Relaxed structures from a DFT study of interstitial He at the coherent twin boundary on (111) in Ir (Fm-3m)

They can include metastable forms and reference structures, such as a clean host or a free molecule. Learned potentials proposed many of the starting structures, and made any amorphous part.

A guest at one site (HeIr192), relaxed in r2SCAN:
193
Lattice="8.1569 -4.7094 0 0 9.4187 0 0 0 35.5277" pbc="T T T"
Ir 6.802 -2.36 0.02
Ir 2.719 -0.004 0.014
Ir 5.438 -0.006 0.015
Ir 4.073 2.349 0.02
Ir 6.795 2.35 0.015
Ir 1.359 2.352 0.013
Ir -0.001 4.708 0.017
Ir 2.719 4.708 0.017
Ir 5.437 4.704 0.015
Ir 1.359 7.059 0.01
Ir 4.08 7.059 0.015
Ir -0.001 9.415 0.014
Ir 4.079 -0.789 2.231
Ir 6.797 -0.787 2.231
Ir 0.001 1.565 2.234
Ir 2.717 1.565 2.234
Ir 5.437 1.567 2.23
Ir 1.359 3.921 2.231
Ir 4.078 3.922 2.231
Ir 6.796 3.921 2.231
Ir 0 6.277 2.231
Ir 2.718 6.277 2.231
Ir 5.438 6.276 2.23
Ir 1.359 8.63 2.23
Ir 1.359 0.784 4.448
Ir 8.156 3.137 4.45
Ir 2.719 7.846 4.45
Ir 5.438 -1.572 4.45
Ir 4.078 0.783 4.451
Ir 6.797 0.783 4.451
Ir 0 3.138 4.451
Ir 2.718 3.138 4.451
Ir 5.437 3.137 4.45
Ir 1.359 5.492 4.451
Ir 4.078 5.492 4.451
Ir 6.797 5.492 4.451
Ir 6.796 -2.356 6.656
Ir 2.718 -0.001 6.654
Ir 5.437 -0.001 6.655
Ir 1.359 2.353 6.655
Ir 4.078 2.354 6.656
Ir 6.797 2.354 6.655
Ir 0 4.708 6.656
Ir 2.718 4.708 6.656
Ir 5.438 4.708 6.655
Ir 1.359 7.063 6.655
Ir 4.078 7.063 6.655
Ir 0 9.418 6.654
Ir 5.438 -3.139 8.88
Ir 1.359 -0.784 8.879
Ir 4.078 -0.784 8.88
Ir 6.797 -0.784 8.881
Ir -0.001 1.57 8.879
Ir 2.719 1.57 8.879
Ir 5.437 1.57 8.88
Ir 1.359 3.925 8.88
Ir 4.078 3.925 8.881
Ir 6.797 3.925 8.88
Ir -0.001 6.28 8.88
Ir 2.719 6.28 8.88
Ir 4.078 -2.352 11.105
Ir 6.797 -2.352 11.105
Ir -0.001 0.003 11.105
Ir 2.719 0.003 11.105
Ir 5.438 0.003 11.105
Ir 1.359 2.358 11.105
Ir 4.078 2.357 11.105
Ir 6.797 2.357 11.105
Ir 0 4.712 11.105
Ir 2.718 4.712 11.105
Ir 5.437 4.712 11.105
Ir 1.359 7.067 11.105
Ir 6.797 -3.92 13.31
Ir 2.718 -1.566 13.31
Ir 5.437 -1.566 13.309
Ir 1.359 0.789 13.309
Ir 4.078 0.789 13.31
Ir 6.797 0.789 13.309
Ir -0.001 3.143 13.31
Ir 2.719 3.143 13.31
Ir 5.438 3.144 13.309
Ir 1.359 5.498 13.309
Ir 4.078 5.498 13.309
Ir 0 7.853 13.31
Ir 5.438 -3.135 15.527
Ir 1.359 -0.78 15.53
Ir 4.079 -0.78 15.529
Ir 6.797 -0.78 15.529
Ir 0 1.574 15.53
Ir 2.718 1.574 15.53
Ir 5.437 1.574 15.527
Ir 1.359 3.93 15.528
Ir 4.078 3.93 15.529
Ir 6.796 3.93 15.529
Ir -0.001 6.285 15.528
Ir 2.719 6.285 15.528
Ir 4.079 -2.348 17.745
Ir 6.798 -2.349 17.745
Ir 0 0.006 17.745
Ir 2.718 0.006 17.745
Ir 5.438 0.006 17.745
Ir 8.156 0.006 17.744
Ir 1.359 2.362 17.747
Ir 4.077 2.36 17.745
Ir 6.796 2.361 17.745
Ir 2.719 4.716 17.744
Ir 5.437 4.716 17.745
Ir 1.359 7.071 17.745
Ir 1.359 5.514 19.948
Ir 6.798 -3.918 19.962
Ir 2.72 -1.562 19.963
Ir 5.44 -1.563 19.959
Ir 1.359 0.793 19.963
Ir 4.077 0.791 19.962
Ir 6.796 0.791 19.961
Ir -0.001 3.149 19.963
Ir 2.719 3.149 19.963
Ir 5.435 3.146 19.959
Ir 8.155 3.148 19.963
Ir 4.079 5.501 19.961
Ir 5.439 -3.132 22.182
Ir 8.153 -3.126 22.178
Ir 1.359 -0.78 22.18
Ir 4.083 -0.779 22.177
Ir 6.796 -0.777 22.187
Ir 2.722 1.583 22.178
Ir 5.436 1.578 22.182
Ir 8.155 1.577 22.183
Ir 4.079 3.933 22.187
Ir 6.792 3.93 22.177
Ir 1.359 3.953 22.162
Ir 2.719 6.287 22.183
Ir 1.359 2.394 24.344
Ir 4.086 -2.354 24.382
Ir 6.793 -2.349 24.401
Ir 2.732 -0.006 24.369
Ir 5.435 0.008 24.396
Ir 8.153 0.009 24.392
Ir 4.082 2.36 24.401
Ir 6.789 2.355 24.382
Ir 2.722 4.719 24.392
Ir 5.44 4.717 24.396
Ir 8.143 4.703 24.369
Ir 1.359 7.071 24.402
Ir 1.359 0.951 26.397
Ir 5.439 -1.559 26.639
Ir 8.147 -1.549 26.636
Ir 6.783 0.783 26.638
Ir 8.116 3.079 26.596
Ir 2.728 3.161 26.636
Ir 5.436 3.15 26.639
Ir 1.359 5.499 26.647
Ir 4.092 5.493 26.638
Ir 2.759 7.788 26.596
Ir 6.813 -3.934 26.652
Ir 4.062 0.776 26.652
He 1.359 -0.149 27.714
Ir 6.807 -2.357 28.876
Ir 5.463 -0.014 28.887
Ir 8.152 -0.008 28.88
Ir 1.359 2.321 28.873
Ir 6.799 2.341 28.878
Ir 4.068 2.353 28.876
Ir 2.723 4.702 28.88
Ir 5.412 4.695 28.887
Ir 1.359 7.043 28.891
Ir 4.076 7.051 28.878
Ir 2.855 -0.009 29.024
Ir 8.019 4.701 29.024
Ir 4.102 -0.799 31.133
Ir 6.804 -0.791 31.1
Ir 0.003 1.576 31.114
Ir 2.715 1.576 31.114
Ir 5.439 1.565 31.102
Ir 1.359 3.921 31.095
Ir 4.071 3.919 31.1
Ir 6.773 3.91 31.133
Ir 0.002 6.273 31.096
Ir 2.716 6.273 31.096
Ir 5.436 6.274 31.102
Ir 1.359 8.623 31.112
Ir 5.439 -1.575 33.324
Ir 8.155 -1.572 33.326
Ir 1.359 0.783 33.327
Ir 4.081 0.782 33.332
Ir 6.8 0.781 33.322
Ir 2.72 3.137 33.326
Ir 5.436 3.135 33.324
Ir 8.154 3.132 33.33
Ir 1.359 5.487 33.321
Ir 4.075 5.49 33.322
Ir 6.794 5.491 33.332
Ir 2.721 7.841 33.33

A guest at one site (HeIr192), relaxed in r2SCAN:
193
Lattice="8.1569 -4.7094 0 0 9.4187 0 0 0 35.5277" pbc="T T T"
Ir 4.078 -2.355 0.005
Ir 6.797 -2.354 0.004
Ir -0.001 0 0.003
Ir 2.718 0 0.004
Ir 5.437 0.001 0.005
Ir 1.358 2.355 0.004
Ir 4.077 2.355 0.005
Ir 6.797 2.355 0.003
Ir -0.001 4.71 0.005
Ir 2.718 4.71 0.005
Ir 5.437 4.71 0.003
Ir 1.359 7.064 0.004
Ir 5.439 -3.139 2.22
Ir 1.36 -0.784 2.22
Ir 4.079 -0.784 2.221
Ir 6.798 -0.784 2.221
Ir 0.001 1.571 2.22
Ir 2.719 1.57 2.221
Ir 5.438 1.571 2.221
Ir 1.36 3.926 2.221
Ir 4.079 3.925 2.221
Ir 6.798 3.926 2.22
Ir 0.001 6.28 2.22
Ir 2.719 6.28 2.221
Ir 6.799 -3.923 4.44
Ir 2.721 -1.568 4.441
Ir 5.44 -1.568 4.44
Ir 1.361 0.786 4.44
Ir 4.08 0.786 4.441
Ir 6.799 0.786 4.44
Ir 0.002 3.141 4.441
Ir 2.72 3.141 4.441
Ir 5.439 3.141 4.44
Ir 1.361 5.496 4.44
Ir 4.08 5.496 4.44
Ir 0.001 7.851 4.44
Ir 4.081 -2.353 6.646
Ir 6.799 -2.352 6.646
Ir 0.002 0.002 6.646
Ir 2.721 0.002 6.645
Ir 5.44 0.002 6.646
Ir 1.362 2.356 6.645
Ir 4.081 2.357 6.646
Ir 6.8 2.357 6.645
Ir 0.002 4.711 6.646
Ir 2.721 4.711 6.646
Ir 5.44 4.711 6.645
Ir 1.362 7.066 6.646
Ir 5.442 -3.136 8.87
Ir 1.363 -0.782 8.872
Ir 4.082 -0.782 8.87
Ir 6.801 -0.782 8.872
Ir 0.004 1.572 8.872
Ir 2.723 1.573 8.87
Ir 5.441 1.573 8.871
Ir 1.363 3.927 8.87
Ir 4.082 3.927 8.871
Ir 6.802 3.928 8.871
Ir 0.004 6.282 8.87
Ir 2.723 6.282 8.872
Ir 4.084 -2.351 11.096
Ir 6.803 -2.351 11.096
Ir 0.005 0.004 11.098
Ir 2.725 0.004 11.097
Ir 5.443 0.003 11.096
Ir 1.365 2.359 11.097
Ir 4.084 2.358 11.096
Ir 6.802 2.358 11.095
Ir 0.005 4.714 11.096
Ir 2.724 4.713 11.096
Ir 5.443 4.713 11.095
Ir 1.365 7.068 11.096
Ir 6.805 -3.921 13.299
Ir 2.726 -1.566 13.301
Ir 5.444 -1.566 13.302
Ir 1.366 0.789 13.303
Ir 4.084 0.789 13.301
Ir 6.802 0.789 13.302
Ir 0.006 3.145 13.301
Ir 2.724 3.143 13.301
Ir 5.444 3.144 13.302
Ir 1.365 5.499 13.302
Ir 4.084 5.498 13.302
Ir 0.006 7.855 13.299
Ir 5.449 -3.139 15.515
Ir 1.366 -0.78 15.523
Ir 4.087 -0.781 15.522
Ir 6.805 -0.779 15.522
Ir 0.007 1.574 15.523
Ir 2.726 1.574 15.527
Ir 5.443 1.574 15.52
Ir 1.367 3.931 15.522
Ir 4.083 3.928 15.52
Ir 6.803 3.929 15.523
Ir 0.006 6.29 15.515
Ir 2.727 6.284 15.522
Ir 4.088 -2.351 17.739
Ir 6.802 -2.347 17.732
Ir 0.005 0.004 17.738
Ir 2.73 0.005 17.737
Ir 5.444 0.008 17.742
Ir 1.368 2.363 17.737
Ir 4.088 2.361 17.744
Ir 6.804 2.358 17.738
Ir 0.007 4.717 17.739
Ir 2.728 4.712 17.742
Ir 5.443 4.715 17.738
Ir 1.367 7.065 17.732
Ir 2.744 -1.58 19.928
Ir 8.155 3.142 19.949
Ir 0.003 3.168 19.928
Ir 6.798 5.493 19.949
Ir 5.444 -1.562 19.959
Ir 1.371 0.792 19.954
Ir 4.087 0.794 19.967
Ir 6.802 0.795 19.961
Ir 2.731 3.143 19.967
Ir 5.448 3.146 19.969
Ir 1.368 5.497 19.959
Ir 4.089 5.494 19.961
Ir 8.091 -2.991 22.055
Ir 1.454 8.504 22.055
Ir 4.097 -0.773 22.198
Ir 6.796 -0.751 22.193
Ir 2.743 1.584 22.186
Ir 5.45 1.572 22.198
Ir 8.154 1.579 22.199
Ir 1.379 3.936 22.198
Ir 4.086 3.934 22.198
Ir 6.82 3.938 22.2
Ir 2.747 6.262 22.193
Ir 5.444 6.273 22.199
He 0.758 0.438 23.222
Ir 6.81 -2.355 24.411
Ir 2.773 -0.014 24.447
Ir 5.449 0.004 24.41
Ir 8.151 0.003 24.412
Ir 6.795 2.339 24.419
Ir 1.374 2.41 24.447
Ir 4.074 2.353 24.407
Ir 2.727 4.718 24.41
Ir 5.423 4.716 24.419
Ir 1.364 7.076 24.411
Ir 4.078 7.058 24.412
Ir 8.053 4.65 24.662
Ir 5.437 -1.569 26.651
Ir 8.154 -1.57 26.653
Ir 1.377 0.796 26.677
Ir 4.081 0.783 26.656
Ir 6.789 0.777 26.655
Ir 2.718 3.144 26.656
Ir 5.43 3.136 26.654
Ir 8.152 3.104 26.707
Ir 1.36 5.494 26.651
Ir 4.067 5.492 26.655
Ir 6.764 5.509 26.707
Ir 2.717 7.848 26.653
Ir 6.794 -2.354 28.891
Ir 2.718 -0.002 28.89
Ir 5.434 -0.001 28.886
Ir 8.153 -0.003 28.886
Ir 6.791 2.348 28.895
Ir 1.357 2.356 28.89
Ir 4.077 2.355 28.884
Ir 2.715 4.708 28.886
Ir 5.429 4.708 28.895
Ir 8.152 4.707 28.902
Ir 1.358 7.061 28.891
Ir 4.073 7.063 28.886
Ir 8.154 -3.137 31.095
Ir 4.078 -0.786 31.096
Ir 6.795 -0.782 31.098
Ir 2.718 1.57 31.094
Ir 5.434 1.567 31.097
Ir 8.154 1.567 31.096
Ir 1.358 3.925 31.096
Ir 4.073 3.924 31.097
Ir 6.793 3.923 31.096
Ir 2.72 6.276 31.098
Ir 5.434 6.279 31.096
Ir 1.36 8.631 31.095
Ir 6.796 -3.925 33.314
Ir 2.718 -1.57 33.316
Ir 5.437 -1.57 33.315
Ir 8.156 -1.57 33.316
Ir 1.358 0.784 33.314
Ir 4.075 0.784 33.317
Ir 6.796 0.786 33.317
Ir 2.716 3.138 33.317
Ir 5.436 3.139 33.314
Ir 8.156 3.14 33.314
Ir 1.358 5.495 33.315
Ir 4.078 5.493 33.317

A guest at one site (HeIr192), relaxed in r2SCAN:
193
Lattice="8.1569 -4.7094 0 0 9.4187 0 0 0 35.5277" pbc="T T T"
He 1.36 1.168 1.722
Ir 4.075 -0.801 2.217
Ir 6.789 -0.755 2.214
Ir 8.144 1.547 2.215
Ir 5.486 1.565 2.225
Ir 1.36 3.901 2.2
Ir 6.802 3.908 2.217
Ir 4.087 3.955 2.214
Ir 2.732 6.256 2.215
Ir 5.39 6.274 2.225
Ir 7.909 -3.095 2.271
Ir 2.967 1.614 2.271
Ir 1.36 8.483 2.254
Ir 1.36 0.769 4.429
Ir 1.36 5.478 4.449
Ir 5.434 -1.576 4.458
Ir 4.097 0.767 4.478
Ir 6.803 0.775 4.454
Ir 0.004 3.134 4.454
Ir 2.715 3.134 4.454
Ir 5.442 3.133 4.458
Ir 4.073 5.484 4.454
Ir 6.779 5.476 4.478
Ir 0 7.839 4.453
Ir 2.719 7.839 4.453
Ir 6.796 -2.362 6.665
Ir 2.721 -0.01 6.656
Ir 5.442 -0.009 6.666
Ir 8.156 -0.01 6.66
Ir 1.359 2.348 6.654
Ir 4.08 2.347 6.665
Ir 6.799 2.344 6.663
Ir 2.72 4.7 6.66
Ir 5.434 4.7 6.666
Ir 8.154 4.699 6.656
Ir 1.359 7.053 6.661
Ir 4.077 7.053 6.663
Ir 4.076 -0.792 8.886
Ir 6.802 -0.795 8.893
Ir 0.001 1.561 8.885
Ir 2.718 1.561 8.885
Ir 5.437 1.561 8.891
Ir 1.359 3.915 8.888
Ir 4.073 3.915 8.893
Ir 6.8 3.917 8.886
Ir 0 6.272 8.889
Ir 2.719 6.272 8.889
Ir 5.439 6.271 8.891
Ir 1.359 8.626 8.882
Ir 6.798 -2.362 11.117
Ir 2.719 -0.006 11.114
Ir 5.438 -0.007 11.114
Ir 1.359 2.348 11.115
Ir 4.077 2.347 11.117
Ir 6.797 2.348 11.114
Ir 0.001 4.703 11.115
Ir 2.718 4.703 11.115
Ir 5.438 4.703 11.114
Ir 1.359 7.059 11.115
Ir 4.079 7.058 11.114
Ir 0 9.412 11.114
Ir 5.437 -1.575 13.321
Ir 1.359 0.779 13.321
Ir 4.078 0.779 13.322
Ir 6.797 0.779 13.321
Ir 0 3.134 13.322
Ir 2.718 3.134 13.322
Ir 5.438 3.134 13.321
Ir 1.359 5.489 13.322
Ir 4.078 5.489 13.321
Ir 6.797 5.488 13.322
Ir 0 7.843 13.321
Ir 2.718 7.843 13.321
Ir 4.078 -0.79 15.542
Ir 6.797 -0.79 15.542
Ir -0.001 1.565 15.543
Ir 2.719 1.565 15.543
Ir 5.437 1.565 15.542
Ir 1.359 3.921 15.543
Ir 4.078 3.92 15.542
Ir 6.797 3.92 15.542
Ir -0.001 6.275 15.542
Ir 2.719 6.275 15.542
Ir 5.438 6.274 15.542
Ir 1.359 8.629 15.543
Ir 6.797 -2.358 17.76
Ir 2.718 -0.003 17.76
Ir 5.437 -0.003 17.76
Ir 1.359 2.351 17.76
Ir 4.078 2.352 17.76
Ir 6.797 2.352 17.76
Ir 0 4.706 17.76
Ir 2.718 4.706 17.76
Ir 5.438 4.706 17.76
Ir 1.359 7.061 17.76
Ir 4.078 7.061 17.76
Ir 0 9.416 17.76
Ir 5.438 -1.572 19.978
Ir 1.359 0.783 19.978
Ir 4.078 0.783 19.978
Ir 6.797 0.783 19.977
Ir -0.001 3.138 19.978
Ir 2.719 3.138 19.978
Ir 5.437 3.138 19.978
Ir 1.359 5.493 19.978
Ir 4.078 5.493 19.977
Ir 6.797 5.492 19.978
Ir -0.001 7.847 19.978
Ir 2.719 7.847 19.978
Ir 5.438 -3.14 22.199
Ir 1.359 -0.785 22.199
Ir 4.078 -0.785 22.199
Ir 6.797 -0.785 22.199
Ir 0 1.569 22.199
Ir 2.718 1.569 22.199
Ir 5.437 1.569 22.199
Ir 1.359 3.924 22.199
Ir 4.078 3.924 22.199
Ir 6.797 3.924 22.199
Ir 0 6.279 22.199
Ir 2.719 6.279 22.199
Ir 4.078 -2.354 24.405
Ir 6.797 -2.354 24.405
Ir 0 0.001 24.405
Ir 2.719 0.001 24.405
Ir 5.438 0.001 24.405
Ir 1.359 2.355 24.406
Ir 4.078 2.356 24.405
Ir 6.797 2.355 24.405
Ir 0 4.711 24.406
Ir 2.718 4.711 24.406
Ir 5.438 4.71 24.405
Ir 1.359 7.065 24.405
Ir 6.798 -3.922 26.63
Ir 2.719 -1.567 26.631
Ir 5.438 -1.567 26.634
Ir 1.359 0.787 26.633
Ir 4.077 0.788 26.63
Ir 6.797 0.788 26.633
Ir 0 3.143 26.632
Ir 2.719 3.143 26.632
Ir 5.438 3.142 26.634
Ir 1.359 5.497 26.634
Ir 4.078 5.497 26.633
Ir -0.001 7.851 26.631
Ir 4.078 -2.351 28.86
Ir 6.796 -2.35 28.86
Ir 0 0.004 28.859
Ir 2.719 0.004 28.859
Ir 5.436 0.006 28.857
Ir 8.156 0.005 28.86
Ir 1.359 2.359 28.858
Ir 4.08 2.36 28.86
Ir 6.798 2.359 28.86
Ir 2.72 4.714 28.86
Ir 5.44 4.715 28.857
Ir 1.359 7.067 28.858
Ir 5.439 -3.135 31.068
Ir 1.36 -0.781 31.065
Ir 4.076 -0.779 31.064
Ir 6.798 -0.78 31.067
Ir 0 1.574 31.063
Ir 2.719 1.574 31.063
Ir 5.437 1.574 31.068
Ir 1.36 3.929 31.062
Ir 4.078 3.929 31.067
Ir 6.799 3.931 31.064
Ir 0.001 6.287 31.07
Ir 2.718 6.287 31.07
Ir 6.795 -3.917 33.291
Ir 2.719 -1.565 33.292
Ir 5.433 -1.562 33.286
Ir 8.143 -1.558 33.274
Ir 1.36 0.786 33.292
Ir 4.081 0.792 33.291
Ir 6.797 0.793 33.288
Ir 5.443 3.147 33.286
Ir 2.733 3.152 33.274
Ir 1.36 5.501 33.288
Ir 4.079 5.503 33.288
Ir 0 7.853 33.292
Ir 1.36 2.426 35.405
Ir 4.073 -2.35 35.512
Ir 6.789 -2.346 35.506
Ir 2.734 -0.006 35.502
Ir 5.437 0.009 35.51
Ir 8.154 0.001 35.512
Ir 4.088 2.363 35.506
Ir 6.804 2.359 35.512
Ir 2.722 4.711 35.512
Ir 5.439 4.719 35.51
Ir 8.142 4.704 35.502
Ir 1.36 7.071 35.516
